Relaxed structures from a DFT study of interstitial H at the Si core of the Lomer edge dislocation in SiC (F-43m)

They can include metastable forms and reference structures, such as a clean host or a free molecule. Learned potentials proposed many of the starting structures, and made any amorphous part.

The defect in the dipole's cell (C280HSi280, charge +1), relaxed in r2SCAN:
561
Lattice="15.3561 -15.482 -1.5404 15.3562 15.482 1.5401 0 0 12.3218" pbc="T T T"
Si 15.303 -13.821 0
C 13.909 -12.652 0
C 16.957 -12.723 0
Si 15.74 -9.396 -0.001
Si 18.816 -9.437 -0.004
Si 12.732 -9.318 0
Si 9.726 -9.206 0
C 14.271 -8.263 -0.001
C 17.306 -8.302 -0.002
C 20.421 -8.346 -0.005
C 8.186 -8.191 0
C 11.266 -8.205 0
Si 6.648 -5.156 0.001
Si 9.723 -5.16 0
Si 12.736 -5.075 -0.002
Si 15.737 -4.995 -0.003
Si 18.824 -4.951 -0.002
Si 21.968 -4.881 -0.001
Si 25.12 -4.882 0
C 8.187 -4.168 0.001
C 11.198 -4.059 -0.002
C 5.179 -4.05 0.002
C 14.17 -3.914 -0.005
C 17.22 -3.865 -0.002
C 20.343 -3.794 -0.001
C 26.745 -3.794 0
C 23.545 -3.696 0
Si 7.035 -1.031 0.001
Si 9.336 -1.036 0
Si 4.167 -0.677 0
Si 12.206 -0.682 -0.004
Si 1.116 -0.584 0
Si 15.262 -0.59 -0.001
Si 18.364 -0.519 0
Si 28.726 -0.517 0
Si 21.556 -0.366 0
Si 25.535 -0.365 0
C 15.054 -14.908 1.54
Si 14.062 -11.564 1.54
Si 17.102 -11.63 1.54
C 15.651 -10.485 1.54
C 18.735 -10.549 1.537
C 12.67 -10.371 1.54
Si 8.185 -7.181 1.54
Si 11.269 -7.186 1.54
Si 14.285 -7.197 1.539
Si 17.322 -7.193 1.539
Si 20.43 -7.2 1.538
Si 23.54 -7.208 1.54
C 6.641 -6.17 1.541
C 9.732 -6.172 1.54
C 12.776 -6.118 1.539
C 15.788 -6.084 1.538
C 18.865 -6.075 1.539
C 21.987 -6.038 1.54
Si 8.186 -3.168 1.542
Si 5.251 -3.008 1.543
Si 11.128 -3.025 1.537
Si 14.062 -2.841 1.533
Si 17.111 -2.768 1.538
Si 20.265 -2.67 1.54
Si 26.828 -2.668 1.54
Si 23.547 -2.539 1.54
C 6.775 -2.033 1.548
C 9.611 -2.046 1.541
C 3.924 -1.756 1.54
C 12.467 -1.782 1.525
C 15.479 -1.682 1.536
C 18.569 -1.617 1.539
C 28.523 -1.614 1.54
C 21.777 -1.483 1.54
C 25.314 -1.482 1.54
Si 6.209 1.436 1.541
Si 10.158 1.443 1.535
Si 3.03 1.597 1.54
Si 13.348 1.591 1.536
Si 16.431 1.658 1.539
Si 19.446 1.757 1.54
Si 27.643 1.758 1.54
Si 22.256 2.085 1.54
Si 24.831 2.085 1.54
C 4.763 2.66 1.541
C 11.607 2.652 1.542
C 14.771 2.755 1.541
C 17.821 2.83 1.54
C 20.703 3.049 1.54
C 26.383 3.049 1.54
C 23.543 3.323 1.54
Si 9.746 5.942 1.541
Si 6.603 5.961 1.532
Si 12.905 6.042 1.538
Si 15.987 6.088 1.539
Si 18.996 6.166 1.54
Si 22.002 6.277 1.54
C 8.182 7.107 1.541
C 11.295 7.121 1.543
C 14.418 7.177 1.54
C 17.456 7.221 1.54
C 20.461 7.279 1.54
Si 18.997 10.415 1.541
Si 12.908 10.532 1.54
Si 15.997 10.493 1.54
C 14.512 11.62 1.54
C 17.564 11.577 1.54
C 8.18 2.408 1.553
Si 15.292 -13.82 3.081
C 13.9 -12.651 3.081
C 16.931 -12.721 3.081
Si 15.738 -9.395 3.08
Si 18.812 -9.436 3.08
Si 12.732 -9.318 3.08
Si 9.726 -9.206 3.081
C 14.271 -8.262 3.08
C 17.304 -8.301 3.08
C 20.419 -8.347 3.08
C 8.186 -8.191 3.081
C 11.266 -8.204 3.08
Si 6.648 -5.157 3.081
Si 9.725 -5.162 3.08
Si 12.739 -5.078 3.079
Si 15.74 -4.997 3.079
Si 18.826 -4.952 3.08
Si 21.969 -4.882 3.08
Si 25.12 -4.882 3.08
C 8.189 -4.17 3.081
C 5.18 -4.05 3.082
C 11.201 -4.061 3.079
C 14.174 -3.916 3.077
C 17.223 -3.866 3.079
C 20.344 -3.794 3.08
C 26.745 -3.794 3.08
C 23.545 -3.696 3.08
Si 9.351 -1.053 3.084
Si 7.033 -1.016 3.086
Si 4.157 -0.678 3.08
Si 12.278 -0.739 3.061
Si 1.111 -0.585 3.08
Si 15.291 -0.604 3.076
Si 18.375 -0.523 3.08
Si 28.724 -0.517 3.08
Si 21.559 -0.367 3.08
Si 25.535 -0.365 3.08
C 10.557 0.327 3.054
C 5.869 0.386 3.085
C 2.779 0.515 3.081
C 13.618 0.492 3.074
C 16.687 0.569 3.08
C 19.772 0.671 3.08
C 27.319 0.672 3.08
C 22.728 1.068 3.08
C 24.362 1.069 3.08
Si 8.103 3.618 3.056
Si 4.864 3.772 3.076
Si 11.473 3.768 3.062
Si 14.619 3.853 3.075
Si 17.665 3.919 3.08
Si 20.612 4.101 3.08
Si 26.473 4.101 3.08
Si 23.542 4.288 3.08
C 6.556 4.811 3.069
C 9.76 4.764 3.091
C 12.971 4.92 3.08
C 16.071 4.995 3.08
C 19.057 5.111 3.08
C 22.013 5.272 3.08
C 25.071 5.272 3.08
Si 11.293 8.276 3.081
Si 14.405 8.29 3.08
Si 17.445 8.289 3.081
Si 20.459 8.299 3.081
C 9.741 9.442 3.081
C 12.861 9.403 3.081
C 15.942 9.4 3.081
C 18.954 9.369 3.081
Si 14.629 12.722 3.08
Si 17.684 12.66 3.08
C 16.26 13.81 3.08
C 15.054 -14.908 4.621
Si 14.063 -11.563 4.621
Si 17.102 -11.629 4.621
C 15.651 -10.485 4.622
C 18.735 -10.549 4.624
C 12.67 -10.371 4.621
Si 8.186 -7.181 4.621
Si 11.27 -7.186 4.621
Si 14.286 -7.197 4.621
Si 17.323 -7.193 4.622
Si 20.43 -7.2 4.623
Si 23.54 -7.208 4.621
C 6.641 -6.171 4.621
C 9.733 -6.172 4.621
C 12.777 -6.118 4.621
C 15.788 -6.084 4.621
C 18.866 -6.075 4.621
C 21.987 -6.038 4.621
Si 8.188 -3.172 4.621
Si 5.252 -3.007 4.621
Si 11.134 -3.031 4.621
Si 14.069 -2.846 4.621
Si 17.115 -2.77 4.621
Si 20.267 -2.671 4.621
Si 26.828 -2.668 4.621
Si 23.547 -2.539 4.621
C 9.616 -2.053 4.621
C 6.779 -2.033 4.621
C 3.924 -1.757 4.621
C 12.474 -1.784 4.621
C 15.485 -1.684 4.621
C 18.572 -1.618 4.621
C 28.522 -1.614 4.621
C 21.778 -1.483 4.621
C 25.314 -1.482 4.621
Si 10.66 1.217 4.621
Si 6.09 1.473 4.621
Si 2.997 1.603 4.621
Si 13.45 1.555 4.621
H 8.563 1.703 4.621
Si 16.456 1.652 4.621
Si 19.453 1.756 4.621
Si 27.639 1.758 4.621
Si 22.258 2.085 4.621
Si 24.831 2.086 4.621
C 7.807 2.53 4.621
C 4.68 2.674 4.621
C 11.682 2.676 4.621
C 14.806 2.762 4.621
C 17.832 2.832 4.621
C 20.706 3.05 4.621
C 26.381 3.05 4.621
C 23.543 3.323 4.621
Si 9.743 5.944 4.621
Si 6.601 5.962 4.621
Si 12.902 6.043 4.621
Si 15.986 6.088 4.621
Si 18.996 6.166 4.621
Si 22.002 6.277 4.621
C 8.179 7.108 4.621
C 11.293 7.122 4.621
C 14.416 7.176 4.621
C 17.456 7.22 4.621
C 20.461 7.279 4.621
Si 18.997 10.415 4.621
Si 12.907 10.532 4.621
Si 15.997 10.493 4.621
C 14.512 11.62 4.621
C 17.564 11.577 4.621
Si 15.303 -13.821 6.161
C 13.909 -12.651 6.161
C 16.957 -12.723 6.161
Si 15.74 -9.395 6.162
Si 18.816 -9.436 6.165
Si 12.733 -9.318 6.161
Si 9.726 -9.206 6.161
C 14.272 -8.262 6.162
C 17.306 -8.301 6.163
C 20.421 -8.346 6.166
C 8.186 -8.191 6.161
C 11.267 -8.204 6.162
Si 6.649 -5.157 6.161
Si 9.725 -5.162 6.162
Si 12.739 -5.077 6.163
Si 15.741 -4.997 6.163
Si 18.827 -4.952 6.163
Si 21.969 -4.882 6.162
Si 25.121 -4.882 6.161
C 8.189 -4.17 6.161
C 5.18 -4.05 6.16
C 11.201 -4.061 6.163
C 14.174 -3.916 6.164
C 17.223 -3.866 6.162
C 20.345 -3.794 6.162
C 26.746 -3.794 6.161
C 23.545 -3.696 6.161
Si 9.351 -1.053 6.158
Si 7.033 -1.016 6.155
Si 4.157 -0.678 6.162
Si 12.278 -0.739 6.18
Si 1.111 -0.585 6.162
Si 15.291 -0.604 6.166
Si 18.375 -0.523 6.162
Si 28.724 -0.517 6.161
Si 21.559 -0.367 6.161
Si 25.535 -0.365 6.161
C 10.557 0.327 6.188
C 5.869 0.386 6.156
C 2.779 0.515 6.161
C 13.617 0.493 6.168
C 16.687 0.569 6.162
C 19.772 0.671 6.161
C 27.319 0.672 6.161
C 22.728 1.068 6.161
C 24.362 1.069 6.161
Si 8.103 3.618 6.186
Si 4.864 3.772 6.166
Si 11.473 3.768 6.179
Si 14.619 3.853 6.166
Si 17.665 3.919 6.162
Si 20.612 4.101 6.161
Si 26.473 4.101 6.161
Si 23.543 4.288 6.161
C 6.556 4.811 6.173
C 9.76 4.764 6.15
C 12.971 4.92 6.162
C 16.071 4.995 6.161
C 19.057 5.111 6.161
C 22.014 5.272 6.161
C 25.071 5.272 6.161
Si 11.293 8.276 6.161
Si 14.405 8.29 6.161
Si 17.445 8.289 6.161
Si 20.459 8.299 6.161
C 9.741 9.442 6.161
C 12.861 9.403 6.161
C 15.942 9.4 6.161
C 18.954 9.368 6.161
Si 14.629 12.722 6.161
Si 17.684 12.66 6.161
C 16.259 13.81 6.161
C 15.06 -14.907 7.701
Si 14.068 -11.564 7.701
Si 17.115 -11.631 7.702
C 18.753 -10.559 7.702
C 15.659 -10.488 7.701
C 12.673 -10.372 7.701
Si 8.186 -7.181 7.702
Si 11.27 -7.186 7.702
Si 14.286 -7.197 7.703
Si 17.324 -7.193 7.703
Si 20.432 -7.201 7.704
Si 23.543 -7.209 7.702
C 6.641 -6.17 7.701
C 9.733 -6.172 7.702
C 12.777 -6.118 7.703
C 15.789 -6.084 7.704
C 18.867 -6.075 7.704
C 21.989 -6.038 7.702
Si 8.186 -3.168 7.7
Si 5.251 -3.008 7.699
Si 11.128 -3.025 7.705
Si 14.062 -2.84 7.708
Si 17.111 -2.767 7.704
Si 20.265 -2.67 7.702
Si 26.828 -2.668 7.701
Si 23.547 -2.539 7.701
C 6.775 -2.033 7.694
C 9.611 -2.046 7.701
C 3.924 -1.756 7.702
C 12.466 -1.781 7.716
C 15.479 -1.681 7.705
C 18.569 -1.616 7.702
C 28.523 -1.614 7.701
C 21.777 -1.483 7.702
C 25.314 -1.482 7.701
Si 6.209 1.436 7.7
Si 10.158 1.443 7.707
Si 3.03 1.597 7.701
Si 13.348 1.591 7.706
Si 16.431 1.658 7.702
Si 19.446 1.757 7.701
Si 27.643 1.758 7.701
Si 22.256 2.085 7.701
Si 24.832 2.086 7.701
C 8.18 2.408 7.688
C 4.763 2.66 7.701
C 11.607 2.652 7.7
C 14.771 2.755 7.701
C 17.821 2.83 7.701
C 20.703 3.049 7.701
C 26.383 3.049 7.701
C 23.543 3.323 7.701
Si 9.746 5.942 7.701
Si 6.603 5.961 7.71
Si 12.905 6.042 7.703
Si 15.987 6.088 7.703
Si 18.996 6.166 7.702
Si 22.002 6.277 7.702
C 8.182 7.107 7.701
C 11.295 7.122 7.699
C 14.418 7.177 7.701
C 17.456 7.22 7.702
C 20.461 7.279 7.702
Si 18.997 10.415 7.701
Si 12.908 10.532 7.701
Si 15.997 10.493 7.701
C 14.512 11.62 7.701
C 17.564 11.577 7.701
Si 15.306 -13.821 9.241
C 13.911 -12.652 9.241
C 16.962 -12.724 9.241
Si 15.744 -9.397 9.242
Si 18.823 -9.442 9.241
Si 12.734 -9.319 9.242
Si 9.726 -9.206 9.242
C 20.43 -8.355 9.241
C 14.274 -8.264 9.242
C 17.311 -8.305 9.242
C 8.186 -8.192 9.242
C 11.267 -8.205 9.242
Si 6.648 -5.156 9.241
Si 9.723 -5.16 9.242
Si 12.736 -5.075 9.243
Si 15.737 -4.995 9.244
Si 18.824 -4.95 9.242
Si 21.969 -4.881 9.242
Si 25.121 -4.882 9.242
C 8.187 -4.168 9.24
C 11.198 -4.059 9.244
C 5.179 -4.05 9.24
C 14.17 -3.914 9.246
C 17.22 -3.864 9.243
C 20.343 -3.793 9.242
C 26.746 -3.794 9.242
C 23.545 -3.696 9.242
Si 7.035 -1.031 9.241
Si 9.336 -1.036 9.242
Si 4.167 -0.677 9.242
Si 12.206 -0.682 9.246
Si 1.116 -0.584 9.242
Si 15.262 -0.589 9.243
Si 18.364 -0.519 9.242
Si 28.726 -0.517 9.241
Si 21.556 -0.366 9.242
Si 25.535 -0.365 9.241
C 5.889 0.381 9.241
C 10.48 0.378 9.239
C 2.79 0.516 9.242
C 13.583 0.51 9.242
C 16.67 0.573 9.242
C 19.765 0.672 9.242
C 27.322 0.672 9.241
C 22.726 1.068 9.241
C 24.361 1.068 9.241
Si 8.185 3.577 9.242
Si 4.897 3.764 9.243
Si 11.472 3.763 9.245
Si 14.614 3.851 9.243
Si 17.662 3.919 9.242
Si 20.611 4.101 9.242
Si 26.475 4.101 9.241
Si 23.543 4.288 9.241
C 6.592 4.782 9.24
C 9.778 4.778 9.24
C 12.973 4.919 9.241
C 16.069 4.993 9.241
C 19.055 5.11 9.242
C 22.013 5.271 9.242
C 25.072 5.271 9.241
Si 11.294 8.276 9.241
Si 14.406 8.29 9.242
Si 17.445 8.289 9.242
Si 20.459 8.299 9.242
C 9.742 9.442 9.241
C 12.862 9.403 9.241
C 15.942 9.4 9.242
C 18.955 9.369 9.241
Si 14.629 12.721 9.242
Si 17.684 12.66 9.242
C 16.26 13.81 9.242
C 15.06 -14.907 10.782
Si 14.068 -11.564 10.782
Si 17.115 -11.631 10.781
C 18.753 -10.559 10.781
C 15.659 -10.488 10.781
C 12.673 -10.373 10.782
Si 8.185 -7.18 10.782
Si 11.269 -7.186 10.781
Si 14.285 -7.197 10.781
Si 17.324 -7.194 10.78
Si 20.432 -7.201 10.779
Si 23.543 -7.209 10.781
C 6.641 -6.169 10.782
C 9.731 -6.172 10.782
C 12.776 -6.119 10.781
C 15.788 -6.086 10.781
C 18.867 -6.075 10.78
C 21.989 -6.038 10.781
Si 8.186 -3.168 10.782
Si 5.249 -3.011 10.782
Si 11.124 -3.017 10.782
Si 14.047 -2.827 10.782
Si 17.104 -2.763 10.782
Si 20.262 -2.669 10.782
Si 26.828 -2.668 10.782
Si 23.546 -2.539 10.782
C 6.77 -2.04 10.782
C 9.605 -2.043 10.782
C 3.925 -1.756 10.782
C 12.448 -1.761 10.782
C 15.469 -1.675 10.782
C 18.564 -1.615 10.782
C 28.524 -1.613 10.782
C 21.775 -1.482 10.782
C 25.314 -1.482 10.782
Si 6.223 1.437 10.782
Si 10.139 1.438 10.782
Si 3.038 1.598 10.782
Si 13.334 1.596 10.782
Si 16.424 1.66 10.782
Si 19.443 1.757 10.782
Si 27.644 1.758 10.782
Si 22.255 2.085 10.782
Si 24.832 2.085 10.782
C 8.187 2.407 10.782
C 4.772 2.657 10.782
C 11.598 2.652 10.782
C 14.766 2.755 10.782
C 17.818 2.829 10.782
C 20.702 3.049 10.782
C 26.384 3.049 10.782
C 23.543 3.322 10.782
Si 6.619 5.944 10.782
Si 9.752 5.945 10.782
Si 12.905 6.04 10.782
Si 15.987 6.087 10.782
Si 18.996 6.165 10.782
Si 22.002 6.276 10.782
C 8.187 7.106 10.782
C 11.299 7.124 10.782
C 14.418 7.176 10.782
C 17.456 7.22 10.782
C 20.461 7.279 10.782
Si 18.997 10.416 10.781
Si 12.908 10.531 10.782
Si 15.997 10.493 10.782
C 14.512 11.619 10.782
C 17.564 11.577 10.782
C 5.889 0.38 12.322
C 10.48 0.378 12.325
C 2.79 0.516 12.322
C 13.583 0.51 12.322
C 16.67 0.573 12.322
C 19.765 0.672 12.322
C 27.322 0.672 12.322
C 22.726 1.068 12.322
C 24.361 1.068 12.322
Si 8.185 3.577 12.322
Si 4.897 3.764 12.321
Si 11.472 3.763 12.318
Si 14.614 3.851 12.321
Si 17.662 3.919 12.322
Si 20.611 4.101 12.322
Si 26.475 4.101 12.322
Si 23.543 4.288 12.322
C 6.592 4.782 12.323
C 9.778 4.778 12.324
C 12.973 4.919 12.322
C 16.069 4.993 12.322
C 19.055 5.11 12.322
C 22.013 5.271 12.322
C 25.072 5.271 12.322
Si 11.294 8.276 12.322
Si 14.406 8.29 12.322
Si 17.446 8.29 12.322
Si 20.459 8.3 12.322
C 9.742 9.442 12.322
C 12.862 9.403 12.323
C 15.942 9.4 12.322
C 18.955 9.37 12.322
Si 14.63 12.722 12.322
Si 17.685 12.661 12.322
C 16.261 13.811 12.322
